Relaxed structures: amorphous Zr57Sc35Sr8 oxide

A learned potential made each cell by melting and quenching, and DFT then relaxed it at 0 K.

A cell of the glass, with its volume free (O61Sc12Sr3Zr20), relaxed in r2SCAN+rVV10:
96
Lattice="10.642 0 0 0 10.642 0 0 0 10.642" pbc="T T T"
O 9.142 5.619 0.055
Zr 1.975 7.188 0.075
O 5.51 9.08 0.247
Zr 3.818 10.272 0.311
Sr 9.846 0.022 0.385
O 8.308 8.801 0.652
Zr 6.366 2.13 0.821
O 6.885 6.603 0.914
O 7.873 3.605 1.246
Zr 3.438 3.913 1.174
O 3.316 5.979 1.221
Zr 9.961 3.96 1.294
O 2.929 8.713 1.316
O 7.807 0.885 1.529
Zr 8.928 7.086 1.542
O 0.392 7.339 1.521
O 5.157 0.494 1.772
Sc 6.757 9.6 1.963
O 1.313 4.426 2.149
O 2.632 2.235 2.216
O 5.159 3.119 2.185
O 10.31 2.303 2.431
O 9.504 5.412 2.729
Zr 4.074 7.166 2.762
O 9.873 10.102 2.873
Sc 4.276 1.632 3.238
Sc 0.759 6.162 3.181
O 7.959 7.738 3.159
O 5.371 8.585 3.184
Sr 1.568 9.642 3.347
Zr 8.854 1.252 3.478
Sr 7.131 4.928 3.587
O 4.685 5.524 3.7
Zr 1.372 3.026 3.843
O 7.323 10.295 3.801
O 2.451 7.307 3.874
O 7.556 2.589 4.169
O 3.627 10.511 4.158
O 10.629 7.763 4.44
Zr 8.959 8.921 4.4
O 3.282 3.081 4.763
O 0.957 4.972 4.841
Sc 5.547 9.87 4.792
O 1.49 1.127 4.929
O 5.368 1.283 4.894
O 10.277 2.805 4.942
O 9.265 0.286 5.344
Zr 4.255 4.836 5.641
O 8.439 5.606 5.65
Sc 1.351 7.188 5.831
Sc 3.426 0.982 5.93
Zr 6.76 2.22 6.005
O 6.04 4.087 6.04
O 7.896 8.485 6.068
Zr 9.944 4.495 6.223
O 5.392 6.722 6.204
Zr 0.062 1.314 6.413
O 2.957 6.192 6.485
O 4.542 9.852 6.561
O 7.057 0.305 6.842
O 8.694 2.643 6.766
O 2.313 8.628 6.817
Sc 7.269 6.676 6.971
O 10.635 9.667 7.02
O 0.443 6.068 7.257
O 4.981 1.73 7.374
Zr 4.12 7.812 7.429
O 1.95 0.971 7.545
O 3.656 4.044 7.53
O 0.505 3.19 7.633
Zr 8.623 9.773 7.556
O 5.945 8.481 8.122
O 9.016 4.811 8.206
Sc 2.187 5.201 8.203
Zr 5.612 10.588 8.29
Zr 1.564 9.72 8.37
O 9.84 0.895 8.462
O 8.639 7.847 8.487
Zr 8.967 2.857 8.745
Sc 4.699 3.058 8.88
O 6.626 6.157 8.889
Sc 10.041 6.422 8.985
O 3.205 6.837 9.034
O 3.656 9.579 8.999
O 7.467 10.176 9.237
Sc 1.367 2.106 9.251
O 7.075 2.815 9.412
O 0.668 8.31 9.553
O 1.06 5.561 9.917
Zr 6.927 8.027 9.858
O 4.975 1.212 9.97
O 2.815 3.277 9.965
O 1.776 0.316 10.225
O 10.34 2.742 10.303
Sc 7.032 4.985 10.404
O 5.196 4.057 10.6

A cell of the glass, with its volume free (O61Sc12Sr3Zr20), relaxed in r2SCAN+rVV10:
96
Lattice="10.7897 0 0 0 10.7897 0 0 0 10.7897" pbc="T T T"
Zr 10.616 1.486 0.021
O 5.772 5.857 0.041
O 3.995 0.575 0.111
O 5.24 2.922 0.139
O 2.913 4.384 0.063
Zr 8.211 9.351 0.617
Zr 2.598 9.628 0.584
O 0.714 10.491 0.696
Sc 3.21 2.517 0.825
Sc 5.879 1.207 1.01
Zr 4.918 7.388 1.133
Sr 7.482 4.614 1.333
Sc 1.946 6.183 1.268
O 6.884 8.077 1.284
O 9.701 8.373 1.586
O 4.249 9.241 1.615
O 9.98 2.204 1.794
O 1.768 8.161 1.979
O 7.484 10.605 2.088
O 3.752 6.016 2.153
O 7.101 2.397 2.275
O 2.008 2.582 2.533
O 4.507 1.907 2.557
Sc 0.334 9.507 2.589
O 0.771 5.547 2.787
O 2.198 10.45 2.805
Zr 8.604 1.299 3.204
Zr 0.373 3.621 3.154
O 5.853 4.62 3.154
O 9.148 4.81 3.172
Sc 9.842 6.897 3.344
O 5.222 7.66 3.273
Sc 6.578 9.104 3.338
Sc 3.332 8.758 3.593
Zr 3.081 1.088 3.817
O 9.8 10.579 3.76
Zr 5.856 2.819 3.926
O 8.093 7.8 3.875
O 4.928 10.283 3.851
Zr 4.515 5.908 4.115
O 9.764 2.446 4.419
O 0.164 8.351 4.373
O 7.215 1.306 4.732
O 3.052 7.123 4.758
O 0.398 4.194 5.126
O 1.974 2.032 5.198
Zr 9.066 4.406 5.172
O 4.63 1.677 5.313
O 3.05 10.099 5.328
O 9.46 6.338 5.403
O 7.076 3.739 5.493
O 4.293 4.255 5.484
O 5.994 6.368 5.541
O 6.664 9.199 5.478
Sc 10.06 9.774 5.579
Zr 7.709 7.461 5.858
Zr 5.133 10.437 5.898
Sr 1.181 6.297 6.086
Sc 0.199 2.185 6.269
O 0.641 0.069 6.555
Sc 7.575 2.044 6.701
Zr 3.329 2.679 6.729
O 9.303 3.25 6.872
O 9.026 0.67 6.97
Zr 5.87 4.824 6.959
O 8.937 8.789 6.998
Zr 2.303 10.012 7.235
O 4.384 9.106 7.377
O 7.659 6.04 7.505
O 6.402 0.323 7.608
O 3.692 0.805 7.629
O 1.515 3.012 7.599
O 1.696 8.135 7.649
O 4.496 3.605 8.033
O 7.063 3.49 8.137
O 10.608 5.36 8.123
O 5.153 6.177 8.346
Zr 8.188 10.282 8.352
O 2.575 5.673 8.505
Zr 8.883 4.44 8.641
Zr 3.498 7.491 8.68
Zr 4.884 10.443 9.18
O 2.829 9.683 9.326
Zr 1.265 4.3 9.388
Sc 6.838 6.904 9.392
Sr 10.441 7.39 9.387
O 8.152 8.504 9.507
O 9.972 3.134 9.733
O 5.254 8.443 9.745
Sc 4.626 4.502 9.849
O 9.298 0.084 9.966
O 8.364 5.742 10.077
O 6.641 -0.001 10.243
O 1.585 2.279 10.364
O 0.577 5.651 10.704
O 3.043 7.472 10.692

A cell of the glass, with its volume free (O66Sc14Sr3Zr21), relaxed in r2SCAN+rVV10:
104
Lattice="10.9175 0 0 0 10.9175 0 0 0 10.9175" pbc="T T T"
O 2.992 4.189 0.028
Zr 4.93 2.905 0.493
Zr 1.849 5.881 0.533
Sc 0.165 8.726 0.511
O 10.744 6.699 0.625
O 0.698 10.72 0.566
Zr 9.771 3.028 0.693
Zr 7.461 0.403 0.848
Sc 4.132 7.857 0.791
Sc 1.973 2.739 1.03
O 6.647 4.057 0.959
O 2.006 8.017 1.085
O 9.367 9.729 1.304
O 0.58 4.321 1.379
Zr 6.355 5.985 1.715
O 4.193 5.93 1.755
O 8.37 6.485 1.959
O 8.751 1.452 2.225
O 6.002 1.794 2.186
O 0.485 2.004 2.315
O 3.673 3.022 2.324
Zr 10.633 0.162 2.394
O 9.236 3.96 2.514
Zr 10.281 5.772 2.517
O 6.282 7.835 2.493
O 7.039 10.176 2.529
Zr 8.293 8.475 2.582
O 1.59 6.038 2.74
O 3.845 8.489 2.745
Sc 7.357 3.178 2.782
O 10.425 7.879 3.01
Zr 2.046 7.944 3.271
Zr 3.793 4.785 3.444
O 1.174 9.881 3.424
O 3.938 0.035 3.511
O 5.954 4.815 3.48
Sc 5.412 9.347 3.629
Sc 0.211 3.137 4.045
Zr 4.954 1.6 4.119
O 9.622 10.571 4.054
O 2.086 3.999 4.435
O 10.467 5.134 4.521
O 6.874 2.506 4.619
O 3.353 6.408 4.646
O 8.365 8.394 4.553
Sc 8.052 0.742 4.759
Zr 10.399 8.885 5.033
Sc 2.406 10.715 4.977
O 6.116 10.916 5.002
O 1.177 1.577 5.083
O 9.573 2.38 5.145
O 4.393 3.479 5.157
O 1.082 7.633 5.162
O 5.817 8.1 5.395
Sc 1.404 5.675 5.504
O 7.829 5.577 5.743
Sc 6.226 4.301 5.809
O 3.694 1.119 5.853
O 3.455 9.179 5.888
Zr 2.562 2.763 6.19
Sc 7.7 7.559 6.181
O 0.66 10.171 6.159
O 0.654 3.918 6.427
Zr 9.259 4.144 6.376
Zr 4.24 7.174 6.383
O 8.698 0.214 6.558
Zr 10.587 1.087 6.64
Sc 5.33 9.928 6.684
O 9.66 8.171 6.804
O 7.398 3.492 7.166
O 2.556 6.313 7.226
O 5.221 5.57 7.293
O 7.162 9.051 7.546
O 1.362 1.649 7.796
O 9.803 2.627 7.834
Sr 1.601 8.521 7.79
O 9.893 5.287 7.885
O 2.717 3.683 7.993
O 5.296 0.31 8.149
O 4.772 8.325 8.074
Sc 9.083 9.294 8.405
Sr 7.56 1.404 8.46
Sc 0.575 3.675 8.483
O 10.365 10.869 8.59
Zr 3.647 5.122 8.937
O 8.162 7.244 9.148
Sr 7.147 4.901 9.227
O 2.492 10.271 9.2
Zr 6.389 8.415 9.431
O 10.676 8.33 9.515
Zr 1.001 0.63 9.603
O 5.113 3.857 9.603
O 1.021 5.422 9.557
Zr 10.011 6.314 9.609
Zr 4.279 0.096 9.806
O 7.64 9.955 10.034
O 3.257 6.748 10.148
O 0.537 2.511 10.374
O 9.237 4.604 10.512
O 5.898 1.259 10.618
O 8.623 1.692 10.638
O 3.22 1.536 10.812
O 5.972 6.843 10.759
O 5.012 9.409 10.763

A cell of the glass, with its volume free (O63Sc12Sr3Zr21), relaxed in r2SCAN+rVV10:
99
Lattice="10.8762 0 0 0 10.8762 0 0 0 10.8762" pbc="T T T"
O 6.27 4.459 0.075
O 6.328 8.573 0.145
Zr 5.717 10.434 0.098
O 6.19 1.628 0.209
O 1.769 7.415 0.179
Zr 0.205 0.663 0.268
Sc 2.2 9.393 0.397
Sc 2.575 2.79 0.536
Zr 8.105 1.718 0.944
O 0.157 9.748 1.048
O 2.25 0.671 1.235
Sc 10.373 4.007 1.154
Sr 8.675 8.166 1.229
O 8.831 5.479 1.283
O 4.21 6.716 1.348
Zr 4.786 4.792 1.52
O 7.507 10.672 1.455
O 1.433 4.582 1.578
O 10.254 1.78 1.818
Zr 1.972 6.666 1.981
O 4.002 2.811 2.088
O 4.837 10.4 2.085
O 2.639 8.657 2.323
O 8.03 2.806 2.552
O 0.133 7.341 2.628
Sc 4.688 8.349 2.558
Zr 3.505 1.031 2.938
O 6.752 8.525 3.048
O 6.067 4.749 3.122
Sc 8.108 4.704 3.146
O 10.282 4.198 3.159
O 3.383 5.2 3.22
Sc 6.68 10.62 3.299
Sr 0.661 9.789 3.391
O 1.691 1.961 3.459
Sc 1.528 4.012 3.747
O 8.45 0.6 3.916
Zr 9.775 2.269 3.914
O 8.428 6.451 4.102
O 5.269 1.023 4.284
Zr 10.385 6.888 4.486
O 4.461 8.405 4.536
O 2.697 10.809 4.547
O 1.338 5.832 4.628
Zr 4.703 4.655 4.664
Zr 7.131 7.845 4.931
O 9.297 8.704 4.872
O 8.495 3.489 4.98
O 10.657 0.559 5.093
O 3.196 3.134 5.248
O 0.373 3.07 5.271
O 5.915 6.28 5.313
O 1.142 8.248 5.384
O 6.86 9.892 5.375
Zr 1.559 1.468 5.611
Zr 8.872 10.512 5.676
Zr 3.126 9.135 5.839
Zr 5.6 0.709 6.227
O 5.88 3.729 6.157
O 3.677 5.5 6.315
O 10.317 5.952 6.339
O 7.588 1.152 6.577
Zr 1.581 6.46 6.619
Zr 7.836 3.29 6.84
O 4.476 10.144 7.024
O 1.882 10.629 6.971
O 7.608 7.561 7.077
Zr 3.345 3.606 7.251
Zr 5.887 5.845 7.296
O 2.785 7.858 7.401
O 4.413 1.797 7.505
O 1.74 2.301 7.589
O 9.537 10.327 7.625
O 9.558 2.53 7.792
O 7.697 5.05 7.932
O 1.755 4.868 8.018
Zr 9.361 6.646 8.013
Sc 0.503 9.606 7.974
O 0.207 7.663 8.109
O 4.764 4.502 8.455
Sc 3.202 0.319 8.59
Sc 8.278 0.84 8.623
O 6.966 2.484 8.644
Zr 0.227 3.47 8.6
O 5.367 7.198 8.584
Sc 6.842 8.374 9.051
O 6.753 10.428 9.094
O 10.06 5.111 9.202
Sr 3.357 6.461 9.566
O 1.318 10.537 9.586
Zr 5.351 2.968 9.738
O 8.356 7.189 9.757
O 3.627 1.861 9.914
O 3.875 9.921 10.137
O 9.259 0.626 10.335
Sc 8.121 5.034 10.329
O 0.749 2.725 10.416
O 8.927 3.259 10.728
O 3.672 4.286 10.777

A cell of the glass, with its volume free (O61Sc12Sr3Zr20), relaxed in r2SCAN+rVV10:
96
Lattice="10.7287 0 0 0 10.7287 0 0 0 10.7287" pbc="T T T"
O 3.808 1.534 0.013
O 8.494 1.149 0.119
Zr 0.914 5.724 0.069
Sc 2.444 0.109 0.55
O 5.308 6.832 0.661
O 4.839 4.133 0.795
O 7.282 8.93 1.006
Sr 6.416 1.991 1.151
O 9.842 5.862 1.173
O 10.13 9.097 1.25
O 7.636 4.229 1.315
O 1.981 4.541 1.408
Zr 9.644 0.403 1.497
Zr 8.749 7.553 1.468
Sc 3.606 7.805 1.492
Sc 3.329 2.999 1.633
Sc 6.05 5.392 1.915
O 1.418 7.031 1.862
O 5.378 0.026 2.022
O 2.433 1.252 2.225
O 10.377 2.211 2.244
Zr 9.478 4.009 2.176
O 2.564 9.49 2.156
O 8.059 0.332 2.708
O 7.294 7.014 2.85
Sc 6.663 9.491 2.816
O 3.861 6.208 2.851
Zr 0.755 8.724 2.913
O 4.685 2.213 3.088
O 4.77 8.669 3.272
Zr 3.959 0.012 3.383
Zr 1.96 5.626 3.361
O 9.69 7.789 3.437
O 0.15 10.63 3.353
O 0.075 4.829 3.499
O 2.543 3.569 3.745
Zr 1.11 1.677 3.777
O 5.844 4.752 3.782
O 8.618 3.61 4.027
Sc 5.032 6.99 4.39
O 1.698 7.724 4.404
Zr 4.503 3.451 4.644
O 2.455 0.64 4.849
Sr 8.338 1.188 4.916
O 7.291 9.204 4.904
Zr 8.449 7.552 4.991
O 4.939 0.066 5.22
O 10.608 2.24 5.239
Sc 7.332 4.566 5.252
O 6.756 6.516 5.416
Zr 10.507 4.242 5.477
O 1.476 5.435 5.559
O 6.25 2.889 5.672
O 4.255 5.401 5.772
O 9.103 5.577 5.796
O 4.898 8.007 6.139
Sc 1.133 7.505 6.292
O 3.519 2.93 6.434
O 9.809 7.992 6.496
Zr 5.939 9.788 6.636
Sc 3.316 0.841 6.69
O 7.609 0.212 6.979
Zr 2.622 4.68 7.238
Zr 5.59 6.352 7.232
O 0.672 3.835 7.398
O 6.988 4.83 7.415
O 1.466 9.159 7.431
Sc 5.725 3.103 7.634
O 2.462 6.706 7.626
O 5.08 1.2 7.681
O 7.06 7.984 7.87
O 4.075 9.773 7.881
O 2.017 1.199 8.23
O 4.542 4.684 8.293
O 10.013 1.526 8.382
Zr 9.105 7.809 8.45
Zr 0.583 10.502 8.714
Zr 2.967 8.305 8.839
Zr 8.117 0.827 8.85
O 4.827 7.156 8.951
O 9.428 9.663 9.014
O 7.011 2.515 9.085
Zr 0.801 2.76 9.202
O 10.511 6.587 9.182
Sc 4.715 0.307 9.412
O 2.216 4.376 9.406
O 6.527 10.234 9.419
Sr 8.317 4.59 9.615
O 1.673 9.398 9.995
Sc 4.082 5.41 10.13
Zr 6.235 8.282 10.077
O 7.982 7.066 10.156
O 2.693 6.855 10.448
O 10.467 3.848 10.498
O 4.208 9.249 10.523
O 0.714 0.981 10.574

A cell of the glass, with its volume free (O65Sc14Sr2Zr21), relaxed in r2SCAN+rVV10:
102
Lattice="10.8946 0 0 0 10.8946 0 0 0 10.8946" pbc="T T T"
Zr 8.745 7.72 0.005
O 7.811 2.607 0.113
O 0.823 2.404 0.216
O 3.719 10.728 0.204
Zr 2.865 6.575 0.335
O 3.477 3.418 0.433
Zr 5.315 9.578 0.394
Zr 10.476 0.752 0.484
Sc 2.593 1.443 0.675
O 9.857 4.251 0.728
O 9.532 9.654 0.689
O 6.859 0.113 0.832
O 7.684 5.837 0.81
O 4.745 5.94 0.854
O 10.136 6.912 1.153
O 1.167 0.013 1.329
Zr 0.941 4.1 1.299
O 2.493 7.978 1.849
Sc 7.233 2.035 1.953
Zr 6.203 6.904 1.996
O 2.406 5.463 2.139
O 5.151 8.605 2.135
O 9.323 1.212 2.157
Sc 3.956 4.145 2.285
Zr 9.162 5.458 2.281
O 7.885 8.165 2.28
O 2.302 2.73 2.418
O 5.771 3.334 2.373
Sr 0.311 8.684 2.404
Sc 8.223 10.149 2.368
O 8.169 3.518 3.143
O 10.815 4.225 3.167
O 7.095 0.531 3.535
O 4.856 5.972 3.518
O 7.401 5.966 3.532
Zr 3.142 7.17 3.56
O 10.024 6.612 3.716
Zr 9.82 2.5 3.911
O 3.601 0.57 4.026
O 9.43 9.511 3.989
O 0.523 1.239 4.249
Zr 6.35 4.215 4.165
Zr 2.355 2.097 4.334
O 4.127 3.559 4.434
Sc 8.409 7.652 4.497
O 1.563 6.766 4.633
O 3.941 8.395 5.076
Zr 10.891 5.433 5.196
O 9.128 1.264 5.345
O 1.529 9.801 5.273
O 1.633 3.886 5.367
O 6.826 2.735 5.459
Zr 10.481 10.429 5.48
Zr 7.133 0.675 5.553
O 9.842 3.668 5.632
O 6.877 8.29 5.595
Zr 3.466 10.342 5.61
O 9.097 6.422 6.005
Sc 5.378 7.03 5.99
O 6.11 5.11 6.06
Zr 3.397 4.204 6.289
O 2.725 1.475 6.4
O 3.595 6.095 6.429
O 5.443 10.768 6.483
O 8.336 10.253 6.642
Sr 1.991 7.836 6.941
O 10.527 8.819 6.87
O 10.835 0.625 7.232
Sc 9.43 2.359 7.213
O 0.44 5.956 7.263
O 4.704 3.007 7.445
Zr 6.657 3.671 7.436
Sc 6.912 9.211 7.589
O 7.412 1.644 7.652
Sc 9.645 7.082 7.721
O 5.742 7.586 7.87
O 3.136 10.16 7.89
Zr 1.571 1.7 8.115
Sc 4.664 0.81 8.231
O 2.374 3.801 8.169
O 8.481 3.893 8.253
O 0.016 2.956 8.416
Zr 10.336 9.949 8.612
Sc 0.69 4.762 8.824
O 8.67 8.652 8.895
O 6.108 4.755 9.219
O 6.025 10.366 9.172
O 0.847 8.542 9.265
O 3.136 1.686 9.386
O 3.616 5.722 9.418
Zr 4.142 3.684 9.476
O 9.303 6.175 9.51
O 0.951 0.232 9.574
O 9.279 0.611 9.574
O 5.608 2.124 9.574
Sc 5.378 6.674 9.577
Sc 2.461 9.693 9.739
Zr 7.293 1.064 9.795
Sc 8.288 4.479 10.221
O 3.878 8.212 10.271
O 1.294 5.379 10.632
O 6.576 7.928 10.801
